Relaxed point defects in ZnSnIn2O6 (Ibca)

Each is one defect in a periodic cell, named by the atoms that it adds and removes. Nearby atoms may have rearranged, and its site needn't be the most stable one. Unless it was free, the lattice is the bulk crystal's, which may come from another functional.

One O vacancy (In16O47Sn8Zn8, charge +2), loosely relaxed in r2SCAN+rVV10:
79
Lattice="-9.8698 0 0 0 -9.9365 0 0 0 10.0018" pbc="T T T"
In -4.934 -7.564 0.26
In -0.009 -2.471 0.352
O -3.673 -6.102 1.147
O -6.496 -8.649 1.2
O -1.041 -8.406 1.22
O -8.675 -6.449 1.184
O -8.29 -3.775 1.174
O -3.829 -3.4 1.229
O -5.964 -1.427 1.2
O -1.547 -1.171 1.173
O -3.792 -8.876 1.555
O -1.118 -3.959 1.569
O -8.733 -1.033 1.572
Sn -5.278 -9.923 2.52
Zn -7.568 -7.623 2.538
Zn -2.502 -7.487 2.517
Sn -9.482 -4.986 2.505
Zn -7.434 -2.448 2.492
Zn -2.414 -2.432 2.512
Sn -0.382 -0.009 2.501
Sn -4.38 -4.845 2.583
O -6.066 -4.078 3.294
O -1.137 -6.04 3.402
O -3.797 -1.042 3.426
O -8.76 -8.939 3.458
O -1.574 -8.77 3.817
O -5.986 -8.444 3.797
O -3.878 -6.437 3.793
O -8.3 -6.208 3.811
O -8.787 -3.509 3.793
O -1.021 -1.507 3.794
O -6.492 -1.219 3.811
O -3.309 -3.721 3.894
In -4.942 -2.464 4.648
In -0.032 -7.485 4.665
In -7.389 -9.645 5.025
In -2.443 -5.308 5.041
In -7.41 -4.704 5.017
In -2.451 -0.34 5.015
In -4.935 -7.455 5.374
In -9.852 -2.505 5.36
O -5.973 -3.518 6.14
O -3.371 -8.755 6.158
O -8.834 -8.474 6.204
O -1.055 -6.48 6.225
O -1.562 -3.788 6.187
O -3.89 -1.505 6.205
O -8.297 -1.207 6.182
O -6.496 -6.172 6.262
O -6.065 -8.884 6.585
O -3.81 -6.021 6.595
O -8.741 -3.947 6.581
O -1.122 -1.07 6.581
Zn -7.437 -7.489 7.474
Zn -2.445 -7.475 7.493
Sn -0.403 -4.965 7.494
Sn -5.286 -4.948 7.509
Zn -7.397 -2.459 7.478
Zn -2.454 -2.477 7.503
Sn -9.501 -0.019 7.503
Sn -4.557 -0.017 7.473
O -1.114 -8.888 8.422
O -8.785 -6.057 8.365
O -3.812 -3.902 8.441
O -6.055 -1.026 8.425
O -3.868 -8.455 8.747
O -8.291 -8.745 8.826
O -6.493 -3.722 8.778
O -1.037 -3.487 8.802
O -8.822 -1.488 8.803
O -3.356 -1.179 8.812
O -1.582 -6.165 8.87
O -5.996 -6.345 8.973
In -9.858 -7.467 9.647
In -4.917 -2.441 9.647
In -7.565 -5.172 9.815
In -2.435 -9.621 9.976
In -2.486 -4.639 9.992
In -7.398 -0.308 9.996

One O vacancy (In16O47Sn8Zn8, charge +1, atomic moments summing to 0.7 μB), loosely relaxed in r2SCAN+rVV10:
79
Lattice="-9.8698 0 0 0 -9.9365 0 0 0 10.0018" pbc="T T T"
In -7.393 -0.298 0
In -4.907 -7.507 0.31
In -0.002 -2.478 0.354
O -3.492 -6.146 1.139
O -6.488 -8.653 1.196
O -1.026 -8.429 1.214
O -8.701 -6.463 1.201
O -8.291 -3.779 1.18
O -3.847 -3.434 1.207
O -5.966 -1.431 1.2
O -1.555 -1.186 1.176
O -3.786 -8.891 1.567
O -1.11 -3.95 1.566
O -8.73 -1.037 1.576
Sn -5.28 -9.925 2.519
Zn -7.535 -7.596 2.544
Zn -2.48 -7.473 2.509
Sn -9.481 -4.98 2.507
Sn -4.539 -4.932 2.501
Zn -7.429 -2.452 2.501
Zn -2.451 -2.478 2.502
Sn -0.383 -0.019 2.503
O -1.123 -6.038 3.406
O -6.105 -3.977 3.37
O -3.799 -1.054 3.424
O -8.756 -8.932 3.452
O -1.569 -8.771 3.818
O -5.988 -8.446 3.799
O -3.879 -6.469 3.782
O -8.294 -6.196 3.819
O -3.384 -3.789 3.821
O -8.817 -3.498 3.799
O -1.044 -1.513 3.79
O -6.494 -1.199 3.817
In -4.942 -2.482 4.638
In -0.024 -7.478 4.659
In -7.388 -9.637 5.028
In -2.464 -5.302 5.002
In -7.413 -4.681 5.019
In -2.464 -0.338 5.008
In -4.933 -7.45 5.365
In -9.868 -2.497 5.36
O -3.369 -8.753 6.17
O -8.829 -8.46 6.211
O -1.054 -6.469 6.211
O -6.496 -6.163 6.242
O -1.572 -3.789 6.171
O -5.976 -3.498 6.17
O -3.897 -1.501 6.201
O -8.305 -1.201 6.186
O -6.063 -8.878 6.588
O -3.808 -6.015 6.584
O -8.746 -3.933 6.581
O -1.127 -1.059 6.58
Zn -7.429 -7.467 7.487
Zn -2.458 -7.459 7.497
Sn -0.391 -4.966 7.49
Sn -5.286 -4.947 7.505
Zn -7.399 -2.467 7.49
Zn -2.461 -2.482 7.498
Sn -9.504 -0.01 7.506
Sn -4.558 -0.009 7.483
O -1.119 -8.882 8.423
O -8.759 -6.025 8.401
O -3.802 -3.901 8.426
O -6.057 -1.031 8.426
O -8.294 -8.74 8.826
O -3.879 -8.452 8.77
O -1.564 -6.158 8.843
O -6.494 -3.735 8.79
O -1.031 -3.478 8.79
O -8.822 -1.478 8.807
O -3.359 -1.179 8.811
O -5.971 -6.375 8.924
In -9.858 -7.456 9.648
In -4.92 -2.456 9.649
In -7.478 -5.214 9.897
In -2.441 -9.622 9.983
In -2.47 -4.636 9.988

One Zn vacancy (In16O48Sn8Zn7, charge -2), loosely relaxed in r2SCAN+rVV10:
79
Lattice="-9.8698 0 0 0 -9.9365 0 0 0 10.0018" pbc="T T T"
In -2.47 -9.605 0.019
In -7.432 -5.315 0.024
In -2.433 -4.656 0.017
In -7.396 -0.324 0.013
In -4.975 -7.439 0.411
In -9.854 -2.49 0.369
O -6.397 -8.831 1.104
O -9.001 -6.301 1.086
O -1.019 -8.472 1.204
O -3.323 -6.162 1.183
O -8.287 -3.745 1.189
O -3.846 -3.466 1.201
O -5.973 -1.549 1.212
O -1.563 -1.193 1.17
O -5.975 -5.858 1.438
O -3.762 -8.882 1.599
O -1.117 -3.897 1.601
O -8.748 -1.043 1.562
Sn -5.316 -9.924 2.481
Zn -2.465 -7.452 2.501
Sn -9.484 -4.981 2.522
Sn -4.558 -4.954 2.492
Zn -7.4 -2.484 2.501
Zn -2.466 -2.484 2.501
Sn -0.373 -0.016 2.51
O -1.169 -6.023 3.404
O -6.052 -3.925 3.441
O -3.814 -1.071 3.402
O -8.825 -9.048 3.565
O -1.608 -8.744 3.819
O -3.912 -6.434 3.799
O -3.368 -3.775 3.832
O -8.828 -3.419 3.79
O -1.085 -1.503 3.801
O -6.513 -1.223 3.813
O -5.801 -8.605 3.916
O -8.403 -6.074 3.899
In -9.826 -7.466 4.592
In -4.946 -2.478 4.634
In -7.369 -9.59 4.98
In -2.46 -5.299 4.984
In -7.404 -4.645 4.989
In -2.497 -0.314 4.986
In -4.928 -7.449 5.367
In -9.859 -2.455 5.354
O -3.362 -8.754 6.215
O -8.814 -8.426 6.234
O -1.037 -6.467 6.178
O -6.485 -6.15 6.169
O -1.562 -3.778 6.174
O -5.969 -3.48 6.213
O -3.902 -1.481 6.212
O -8.287 -1.168 6.19
O -6.067 -8.874 6.644
O -3.797 -6.013 6.583
O -8.743 -3.893 6.58
O -1.127 -1.038 6.576
Sn -9.486 -9.922 7.498
Sn -4.568 -9.927 7.53
Zn -7.401 -7.452 7.502
Zn -2.466 -7.453 7.502
Sn -5.314 -4.982 7.507
Sn -0.363 -4.979 7.475
Zn -7.4 -2.485 7.502
Zn -2.465 -2.484 7.502
O -1.134 -8.892 8.422
O -8.733 -6.031 8.361
O -3.803 -3.931 8.429
O -6.058 -1.076 8.424
O -8.316 -8.755 8.835
O -3.894 -8.438 8.826
O -5.986 -6.479 8.771
O -1.569 -6.151 8.789
O -6.514 -3.801 8.815
O -1.029 -3.487 8.793
O -8.831 -1.489 8.792
O -3.368 -1.191 8.83
In -0.003 -7.456 9.638
In -4.941 -2.513 9.651

One Zn vacancy (In16O48Sn8Zn7, charge -1, atomic moments summing to 0.9 μB), relaxed in r2SCAN+rVV10:
79
Lattice="-9.8698 0 0 0 -9.9365 0 0 0 10.0018" pbc="T T T"
In -2.461 -9.603 0.01
In -7.424 -5.307 0.014
In -2.432 -4.655 0.015
In -7.397 -0.317 0.007
In -4.967 -7.437 0.402
In -9.864 -2.479 0.363
O -6.383 -8.84 1.103
O -9.001 -6.271 1.082
O -1.005 -8.466 1.202
O -3.316 -6.164 1.193
O -8.275 -3.736 1.209
O -3.843 -3.464 1.202
O -5.993 -1.566 1.221
O -1.563 -1.186 1.174
O -5.969 -5.853 1.426
O -3.752 -8.877 1.598
O -1.111 -3.888 1.602
O -8.741 -1.048 1.567
Sn -5.3 -9.931 2.468
Zn -2.466 -7.452 2.501
Sn -9.502 -4.973 2.534
Sn -4.556 -4.952 2.492
Zn -7.401 -2.484 2.5
Zn -2.466 -2.484 2.501
Sn -0.375 -0.016 2.511
O -1.179 -6.028 3.405
O -6.061 -3.92 3.435
O -3.82 -1.08 3.401
O -8.832 -9.052 3.578
O -1.615 -8.741 3.809
O -3.926 -6.439 3.8
O -3.368 -3.783 3.829
O -8.806 -3.403 3.781
O -1.088 -1.504 3.801
O -6.526 -1.234 3.793
O -5.799 -8.634 3.92
O -8.418 -6.065 3.899
In -9.834 -7.468 4.601
In -4.936 -2.489 4.64
In -7.375 -9.598 4.988
In -2.469 -5.302 4.994
In -7.403 -4.652 4.996
In -2.499 -0.313 4.988
In -4.926 -7.457 5.375
In -9.865 -2.453 5.357
O -3.36 -8.756 6.217
O -8.807 -8.423 6.237
O -1.039 -6.469 6.179
O -6.49 -6.158 6.174
O -1.565 -3.777 6.174
O -5.972 -3.486 6.21
O -3.905 -1.482 6.211
O -8.284 -1.17 6.193
O -6.069 -8.882 6.64
O -3.8 -6.017 6.585
O -8.745 -3.891 6.57
O -1.127 -1.036 6.574
Sn -9.492 -9.921 7.497
Sn -4.565 -9.928 7.533
Zn -7.4 -7.452 7.502
Zn -2.466 -7.452 7.502
Sn -5.309 -4.985 7.508
Sn -0.364 -4.977 7.472
Zn -7.4 -2.484 7.502
Zn -2.466 -2.484 7.502
O -1.131 -8.888 8.42
O -8.731 -6.024 8.365
O -3.804 -3.933 8.43
O -6.055 -1.077 8.435
O -8.311 -8.747 8.83
O -3.891 -8.436 8.826
O -5.993 -6.483 8.767
O -1.57 -6.149 8.788
O -6.517 -3.799 8.811
O -1.025 -3.487 8.793
O -8.828 -1.482 8.795
O -3.365 -1.192 8.831
In -0.004 -7.447 9.629
In -4.935 -2.517 9.647

One Sn vacancy (In16O48Sn7Zn8, charge -4), loosely relaxed in r2SCAN+rVV10:
79
Lattice="-9.8698 0 0 0 -9.9365 0 0 0 10.0018" pbc="T T T"
In -7.363 -5.321 0.033
In -2.454 -4.634 0.004
In -2.507 -9.595 0.054
In -7.341 -0.287 0.098
In -9.838 -2.478 0.386
In -4.963 -7.556 0.456
O -6.807 -8.411 0.869
O -6.15 -1.655 1.109
O -0.949 -8.468 1.189
O -8.884 -6.4 1.18
O -3.347 -6.114 1.17
O -8.306 -3.796 1.196
O -3.862 -3.469 1.202
O -1.549 -1.196 1.17
O -3.702 -8.801 1.532
O -6.023 -5.963 1.582
O -1.131 -3.905 1.584
O -8.764 -1.047 1.6
Zn -7.33 -7.521 2.527
Zn -2.538 -7.525 2.502
Sn -9.508 -4.969 2.502
Sn -4.519 -4.968 2.503
Zn -7.329 -2.416 2.477
Zn -2.539 -2.412 2.501
Sn -0.366 -0.001 2.501
O -8.765 -8.891 3.405
O -1.13 -6.032 3.419
O -6.024 -3.975 3.422
O -3.701 -1.136 3.47
O -1.549 -8.742 3.832
O -3.861 -6.469 3.801
O -8.307 -6.141 3.809
O -3.346 -3.824 3.835
O -8.884 -3.537 3.824
O -0.949 -1.47 3.814
O -6.152 -8.282 3.896
O -6.805 -1.527 4.135
In -4.961 -2.381 4.546
In -9.839 -7.459 4.618
In -7.342 -9.652 4.906
In -2.507 -0.343 4.949
In -2.453 -5.305 5
In -7.363 -4.615 4.971
In -4.966 -7.469 5.324
In -9.819 -2.455 5.369
O -3.36 -8.748 6.159
O -8.833 -8.463 6.168
O -1.013 -6.451 6.203
O -6.519 -6.138 6.212
O -1.539 -3.786 6.191
O -5.916 -3.495 6.192
O -3.907 -1.505 6.253
O -8.334 -1.154 6.26
O -6.057 -8.899 6.606
O -3.802 -6.027 6.574
O -8.714 -3.913 6.587
O -1.156 -1.051 6.58
Zn -7.357 -7.502 7.505
Zn -2.484 -7.46 7.507
Sn -5.305 -4.969 7.502
Sn -0.338 -4.969 7.503
Zn -2.484 -2.477 7.497
Zn -7.356 -2.436 7.499
Sn -9.511 -0.001 7.504
Sn -4.553 0 7.503
O -1.156 -8.886 8.425
O -8.713 -6.024 8.418
O -3.803 -3.909 8.432
O -6.056 -1.038 8.4
O -8.334 -8.783 8.747
O -3.908 -8.432 8.752
O -5.917 -6.442 8.813
O -1.54 -6.152 8.813
O -6.519 -3.8 8.793
O -1.014 -3.486 8.803
O -8.831 -1.475 8.839
O -3.36 -1.19 8.847
In -9.819 -7.482 9.636
In -4.967 -2.468 9.681

One Sn vacancy (In16O48Sn7Zn8, charge -3, atomic moments summing to 0.9 μB), loosely relaxed in r2SCAN+rVV10:
79
Lattice="-9.8698 0 0 0 -9.9365 0 0 0 10.0018" pbc="T T T"
In -2.485 -9.619 0.03
In -7.372 -5.32 0.027
In -7.342 -0.298 0.095
In -9.838 -2.482 0.375
In -4.99 -7.553 0.452
O -6.783 -8.447 0.909
O -6.14 -1.664 1.113
O -0.988 -8.463 1.193
O -8.886 -6.406 1.182
O -3.354 -6.163 1.173
O -8.305 -3.791 1.199
O -3.858 -3.498 1.198
O -1.556 -1.197 1.17
O -3.682 -8.817 1.597
O -6.03 -5.967 1.579
O -1.136 -3.911 1.582
O -8.774 -1.046 1.593
Zn -7.338 -7.519 2.537
Zn -2.495 -7.485 2.519
Sn -9.503 -4.968 2.503
Sn -4.538 -4.969 2.502
Zn -2.493 -2.457 2.488
Zn -7.342 -2.423 2.469
Sn -0.367 -0.001 2.502
O -8.775 -8.888 3.411
O -1.136 -6.023 3.422
O -6.03 -3.968 3.423
O -3.676 -1.125 3.404
O -1.556 -8.741 3.835
O -3.857 -6.441 3.806
O -8.307 -6.142 3.807
O -3.354 -3.78 3.832
O -8.879 -3.523 3.816
O -0.984 -1.474 3.813
O -6.137 -8.277 3.892
O -6.778 -1.486 4.087
In -4.986 -2.381 4.547
In -9.839 -7.452 4.629
In -7.341 -9.639 4.908
In -2.456 -5.284 5.011
In -7.371 -4.617 4.976
In -2.487 -0.321 4.972
In -4.971 -7.454 5.331
In -9.82 -2.453 5.368
O -3.366 -8.743 6.177
O -8.828 -8.459 6.174
O -1.019 -6.447 6.203
O -6.522 -6.133 6.213
O -1.541 -3.776 6.19
O -5.92 -3.49 6.192
O -3.901 -1.49 6.206
O -8.323 -1.154 6.243
O -6.053 -8.894 6.606
O -3.803 -6.025 6.576
O -8.719 -3.912 6.585
O -1.147 -1.048 6.582
Zn -7.365 -7.494 7.507
Zn -2.482 -7.457 7.512
Sn -5.309 -4.969 7.502
Sn -0.34 -4.969 7.502
Zn -2.482 -2.481 7.494
Zn -7.364 -2.443 7.498
Sn -9.496 -0.001 7.503
Sn -4.56 -0.001 7.503
O -1.148 -8.89 8.423
O -8.718 -6.026 8.418
O -3.803 -3.913 8.43
O -6.052 -1.044 8.402
O -8.326 -8.783 8.762
O -3.9 -8.448 8.801
O -5.922 -6.448 8.812
O -1.542 -6.161 8.815
O -6.523 -3.805 8.79
O -1.02 -3.491 8.804
O -8.826 -1.48 8.83
O -3.366 -1.196 8.83
In -9.822 -7.484 9.637
In -4.971 -2.485 9.675
In -2.456 -4.655 9.997

One In vacancy (In15O48Sn8Zn8, charge -3), relaxed in r2SCAN+rVV10:
79
Lattice="-9.8698 0 0 0 -9.9365 0 0 0 10.0018" pbc="T T T"
In -2.468 -9.62 0
In -2.467 -4.632 0
In -7.402 -0.331 0
In -5.011 -7.39 0.354
In -9.808 -2.546 0.368
O -6.516 -8.776 1.185
O -1.066 -8.473 1.178
O -3.347 -6.148 1.171
O -8.315 -3.751 1.223
O -3.904 -3.477 1.216
O -5.956 -1.481 1.204
O -1.552 -1.208 1.171
O -8.958 -6.605 1.348
O -3.821 -8.874 1.572
O -1.151 -3.929 1.581
O -8.738 -1.013 1.57
O -5.996 -6.136 1.737
Zn -7.413 -7.377 2.425
Sn -9.423 -4.978 2.423
Sn -5.311 -9.915 2.493
Sn -0.367 -9.921 2.481
Zn -2.438 -7.418 2.473
Sn -4.581 -4.989 2.5
Zn -7.389 -2.529 2.463
Zn -2.455 -2.502 2.488
O -8.749 -8.9 3.438
O -1.107 -5.976 3.427
O -6.053 -3.897 3.427
O -3.806 -1.033 3.426
O -1.568 -8.734 3.809
O -5.959 -8.462 3.818
O -3.852 -6.466 3.814
O -3.37 -3.774 3.82
O -8.843 -3.475 3.825
O -1.043 -1.465 3.8
O -6.508 -1.186 3.806
O -8.291 -6.142 3.859
In -9.856 -7.419 4.622
In -4.936 -2.477 4.635
In -7.402 -9.606 5
In -2.467 -5.286 5.001
In -7.402 -4.621 5
In -2.467 -0.297 5.001
In -4.948 -7.418 5.378
In -9.868 -2.476 5.366
O -6.514 -6.143 6.143
O -3.366 -8.734 6.193
O -8.848 -8.465 6.181
O -1.082 -6.468 6.188
O -1.564 -3.774 6.181
O -5.96 -3.478 6.176
O -3.891 -1.468 6.201
O -8.295 -1.187 6.195
O -6.055 -8.902 6.561
O -3.827 -5.977 6.574
O -8.752 -3.897 6.575
O -1.128 -1.033 6.576
Sn -9.493 -9.916 7.509
Sn -4.566 -9.921 7.519
Zn -2.496 -7.419 7.528
Sn -0.354 -4.99 7.501
Zn -7.415 -2.529 7.537
Zn -2.478 -2.502 7.514
Zn -7.392 -7.377 7.577
Sn -5.38 -4.98 7.578
O -8.808 -6.135 8.265
O -1.115 -8.874 8.43
O -3.784 -3.928 8.421
O -6.065 -1.013 8.431
O -5.845 -6.607 8.653
O -8.288 -8.775 8.815
O -3.87 -8.472 8.823
O -1.588 -6.148 8.831
O -6.489 -3.751 8.778
O -1.032 -3.477 8.785
O -8.848 -1.482 8.797
O -3.383 -1.208 8.83
In -9.793 -7.39 9.649
In -4.997 -2.546 9.634

One In vacancy (In15O48Sn8Zn8, charge -2, atomic moments summing to 0.9 μB), loosely relaxed in r2SCAN+rVV10:
79
Lattice="-9.8698 0 0 0 -9.9365 0 0 0 10.0018" pbc="T T T"
In -2.466 -9.607 -0.001
In -2.467 -4.638 0
In -7.402 -0.329 -0.001
In -9.825 -2.531 0.346
In -5.006 -7.39 0.367
O -6.516 -8.777 1.191
O -1.041 -8.463 1.178
O -3.343 -6.147 1.179
O -8.274 -3.739 1.232
O -3.895 -3.481 1.22
O -5.968 -1.488 1.213
O -1.551 -1.2 1.167
O -8.918 -6.553 1.303
O -3.816 -8.877 1.571
O -1.12 -3.92 1.572
O -8.735 -1.046 1.573
O -5.997 -6.127 1.744
Zn -7.409 -7.377 2.424
Sn -9.439 -4.993 2.439
Sn -5.305 -9.916 2.498
Sn -0.366 -9.927 2.48
Zn -2.443 -7.429 2.477
Sn -4.576 -4.992 2.513
Zn -7.382 -2.5 2.498
Zn -2.454 -2.496 2.49
O -8.746 -8.9 3.425
O -1.11 -5.985 3.42
O -6.055 -3.895 3.447
O -3.807 -1.038 3.428
O -1.569 -8.743 3.804
O -5.955 -8.469 3.824
O -3.851 -6.471 3.821
O -3.367 -3.775 3.823
O -8.832 -3.476 3.791
O -1.04 -1.475 3.795
O -6.508 -1.188 3.816
O -8.296 -6.15 3.851
In -9.866 -7.433 4.623
In -4.931 -2.479 4.645
In -7.402 -9.598 5.001
In -2.468 -5.291 5.001
In -7.402 -4.638 5.002
In -2.467 -0.302 5
In -4.939 -7.434 5.378
In -0.003 -2.479 5.356
O -3.366 -8.744 6.197
O -8.849 -8.467 6.177
O -1.084 -6.472 6.18
O -6.508 -6.151 6.151
O -1.568 -3.775 6.178
O -5.972 -3.478 6.209
O -3.894 -1.476 6.206
O -8.297 -1.188 6.185
O -6.058 -8.9 6.577
O -3.824 -5.987 6.582
O -8.751 -3.896 6.554
O -1.127 -1.038 6.573
Sn -9.498 -9.916 7.503
Sn -4.569 -9.927 7.522
Zn -2.491 -7.43 7.523
Sn -0.359 -4.992 7.489
Zn -7.422 -2.502 7.504
Zn -2.48 -2.497 7.511
Zn -7.397 -7.378 7.576
Sn -5.365 -4.994 7.562
O -8.807 -6.124 8.257
O -1.117 -8.875 8.429
O -3.814 -3.92 8.429
O -6.067 -1.045 8.429
O -5.892 -6.552 8.703
O -8.288 -8.776 8.811
O -3.893 -8.461 8.822
O -1.593 -6.147 8.821
O -6.528 -3.741 8.77
O -1.04 -3.48 8.78
O -8.837 -1.488 8.788
O -3.381 -1.2 8.833
In -9.798 -7.387 9.634
In -4.979 -2.53 9.654

One interstitial O atom (In16O49Sn8Zn8, charge -2), loosely relaxed in r2SCAN+rVV10:
81
Lattice="-9.8698 0 0 0 -9.9365 0 0 0 10.0018" pbc="T T T"
In -2.491 -9.621 0.03
In -7.358 -0.325 0.026
In -9.857 -2.476 0.338
In -4.964 -7.47 0.404
O -3.93 -3.581 1.147
O -1.535 -1.2 1.143
O -6.478 -8.766 1.224
O -1.044 -8.447 1.223
O -8.845 -6.437 1.217
O -3.367 -6.186 1.174
O -8.327 -3.782 1.186
O -5.993 -1.49 1.207
O -3.784 -8.89 1.604
O -6.083 -5.987 1.554
O -1.146 -3.922 1.557
O -8.754 -1.045 1.572
Zn -2.453 -2.583 2.449
Zn -2.498 -7.477 2.522
Zn -7.523 -7.439 2.454
Sn -4.578 -4.995 2.514
Sn -9.534 -4.941 2.528
Zn -7.391 -2.439 2.491
Sn -0.409 -0.024 2.508
Sn -5.235 -9.885 2.656
O -3.843 -1.428 3.095
O -8.829 -8.927 3.435
O -1.166 -6.02 3.41
O -6.089 -3.926 3.409
O -1.573 -8.741 3.831
O -6.377 -8.147 3.816
O -3.914 -6.483 3.773
O -3.373 -3.879 3.838
O -8.848 -3.43 3.795
O -1.093 -1.487 3.811
O -6.538 -1.164 3.828
O -8.406 -6.09 3.85
O -4.392 -9.383 4.408
In -0.02 -7.475 4.641
In -4.917 -2.472 4.593
In -2.577 -0.297 4.948
In -7.389 -9.557 5.008
In -2.484 -5.339 5.021
In -7.4 -4.64 4.991
In -4.917 -7.568 5.295
In -0.013 -2.451 5.365
O -8.842 -8.43 6.243
O -1.012 -6.447 6.209
O -6.509 -6.139 6.189
O -1.554 -3.8 6.177
O -5.963 -3.467 6.176
O -3.866 -1.563 6.218
O -8.283 -1.16 6.175
O -3.155 -8.81 6.467
O -3.825 -6.075 6.562
O -8.73 -3.895 6.578
O -1.114 -1.06 6.592
O -6.047 -8.862 6.66
Zn -7.351 -7.463 7.508
Sn -5.308 -4.984 7.467
Sn -0.347 -4.963 7.488
Zn -7.36 -2.453 7.47
Zn -2.472 -2.486 7.479
Sn -9.495 -0.003 7.509
Sn -4.517 -0.006 7.504
Zn -2.459 -7.44 7.587
O -8.74 -6.012 8.443
O -3.807 -3.939 8.39
O -6.038 -1.058 8.404
O -1.082 -8.924 8.506
O -8.271 -8.751 8.848
O -5.965 -6.441 8.81
O -1.544 -6.169 8.822
O -6.5 -3.775 8.797
O -1.033 -3.504 8.801
O -8.793 -1.491 8.793
O -3.355 -1.221 8.848
O -3.938 -8.475 8.894
In -9.847 -7.476 9.664
In -4.941 -2.482 9.659
In -7.396 -5.266 9.997
In -2.494 -4.679 9.976

One interstitial O atom (In16O49Sn8Zn8, charge -1, atomic moments summing to 0.9 μB), loosely relaxed in r2SCAN+rVV10:
81
Lattice="-9.8698 0 0 0 -9.9365 0 0 0 10.0018" pbc="T T T"
In -2.464 -9.628 0.006
In -7.395 -5.28 0.003
In -7.378 -0.326 0.017
In -9.859 -2.487 0.346
In -4.953 -7.472 0.394
O -1.533 -1.205 1.15
O -1.039 -8.451 1.223
O -8.832 -6.454 1.22
O -3.37 -6.191 1.186
O -8.322 -3.791 1.187
O -3.923 -3.557 1.166
O -5.979 -1.513 1.19
O -6.478 -8.782 1.254
O -3.783 -8.929 1.548
O -6.082 -6.015 1.573
O -1.142 -3.929 1.569
O -8.736 -1.054 1.578
Zn -2.525 -7.504 2.534
Zn -7.492 -7.438 2.479
Sn -9.526 -4.96 2.521
Sn -4.573 -4.999 2.51
Zn -2.427 -2.569 2.482
Zn -7.406 -2.474 2.504
Sn -5.234 -0.048 2.531
Sn -0.387 -0.019 2.5
O -3.778 -1.362 3.205
O -8.793 -8.906 3.431
O -1.151 -6.032 3.417
O -6.084 -3.932 3.415
O -1.573 -8.753 3.83
O -3.915 -6.475 3.794
O -8.365 -6.12 3.842
O -3.374 -3.868 3.834
O -8.844 -3.453 3.797
O -1.064 -1.474 3.808
O -6.51 -1.162 3.807
O -6.342 -8.147 3.891
O -4.469 -9.225 4.23
In -0.016 -7.472 4.647
In -4.925 -2.506 4.611
In -2.587 -0.283 4.943
In -7.395 -9.601 5.025
In -2.47 -5.329 5.015
In -7.406 -4.644 5.004
In -4.909 -7.493 5.379
In -0.022 -2.461 5.363
O -8.84 -8.446 6.234
O -1.015 -6.447 6.212
O -6.51 -6.134 6.211
O -1.564 -3.79 6.183
O -5.968 -3.472 6.194
O -3.899 -1.498 6.177
O -8.297 -1.182 6.181
O -3.224 -8.776 6.393
O -6.049 -8.872 6.636
O -3.81 -6.034 6.585
O -8.74 -3.903 6.581
O -1.137 -1.041 6.572
Sn -4.54 -9.935 7.514
Zn -7.384 -7.455 7.508
Sn -5.309 -4.975 7.495
Sn -0.358 -4.964 7.5
Zn -7.391 -2.477 7.494
Zn -2.469 -2.478 7.478
Sn -9.505 -0.008 7.507
Zn -2.454 -7.452 7.569
O -8.743 -6.012 8.446
O -3.8 -3.925 8.396
O -6.05 -1.056 8.419
O -1.094 -8.908 8.478
O -8.279 -8.751 8.845
O -5.968 -6.451 8.817
O -1.555 -6.17 8.825
O -6.504 -3.778 8.81
O -1.037 -3.501 8.806
O -8.81 -1.491 8.795
O -3.358 -1.213 8.821
O -3.926 -8.469 8.864
In -4.929 -2.496 9.639
In -9.856 -7.468 9.665
In -2.489 -4.677 9.99

One interstitial Zn atom (In16O48Sn8Zn9, charge +2), loosely relaxed in r2SCAN+rVV10:
81
Lattice="-9.8698 0 0 0 -9.9365 0 0 0 10.0018" pbc="T T T"
In -7.417 -5.306 0.003
In -4.981 -7.503 0.347
In -0.017 -2.499 0.361
O -6.554 -8.789 1.214
O -0.999 -8.477 1.16
O -8.918 -6.455 1.215
O -3.359 -6.18 1.195
O -8.295 -3.783 1.178
O -3.909 -3.501 1.204
O -6.038 -1.562 1.197
O -1.576 -1.186 1.206
O -3.884 -8.987 1.56
O -6.058 -6.059 1.583
O -1.135 -3.966 1.585
O -8.757 -1.067 1.592
Zn -1.695 -6.852 1.89
Zn -7.425 -7.464 2.506
Sn -4.599 -4.958 2.505
Sn -9.425 -4.9 2.528
Zn -7.425 -2.503 2.512
Zn -2.481 -2.497 2.51
Sn -5.42 -0.121 2.488
Sn -0.369 -0.043 2.523
Zn -3.36 -8.15 3.202
O -8.775 -8.882 3.446
O -6.082 -3.934 3.433
O -3.831 -1.036 3.439
O -1.084 -5.961 3.464
O -1.623 -8.754 3.821
O -5.869 -8.5 3.815
O -8.288 -6.156 3.821
O -3.386 -3.812 3.819
O -8.808 -3.452 3.823
O -1.056 -1.497 3.826
O -6.549 -1.224 3.847
O -3.965 -6.459 3.869
In -9.857 -7.441 4.684
In -4.95 -2.505 4.665
In -7.413 -9.632 5.026
In -7.405 -4.646 5.032
In -2.504 -5.281 5.057
In -2.462 -0.402 5.078
In -0.001 -2.501 5.391
In -5.021 -7.445 5.5
O -3.394 -8.766 6.167
O -8.843 -8.462 6.216
O -1.069 -6.465 6.215
O -6.545 -6.154 6.226
O -1.576 -3.789 6.195
O -5.984 -3.493 6.221
O -3.916 -1.518 6.229
O -8.315 -1.2 6.193
O -6.102 -8.917 6.619
O -3.831 -6.027 6.621
O -8.751 -3.931 6.592
O -1.135 -1.084 6.613
Zn -7.42 -7.463 7.515
Zn -2.48 -7.466 7.511
Sn -5.334 -4.966 7.531
Sn -0.376 -4.97 7.511
Zn -7.413 -2.496 7.51
Zn -2.482 -2.5 7.514
Sn -9.501 -0.032 7.503
Sn -4.587 -0.03 7.519
O -1.134 -8.903 8.41
O -8.735 -6.019 8.414
O -3.825 -3.915 8.417
O -6.08 -1.066 8.439
O -8.294 -8.777 8.807
O -3.894 -8.471 8.812
O -5.99 -6.477 8.816
O -6.521 -3.799 8.834
O -1.052 -3.484 8.799
O -8.85 -1.512 8.806
O -3.388 -1.213 8.835
O -1.57 -6.17 8.858
In -9.819 -7.482 9.547
In -4.962 -2.503 9.636
In -2.459 -9.656 9.97
In -2.5 -4.605 9.957
In -7.436 -0.357 9.992
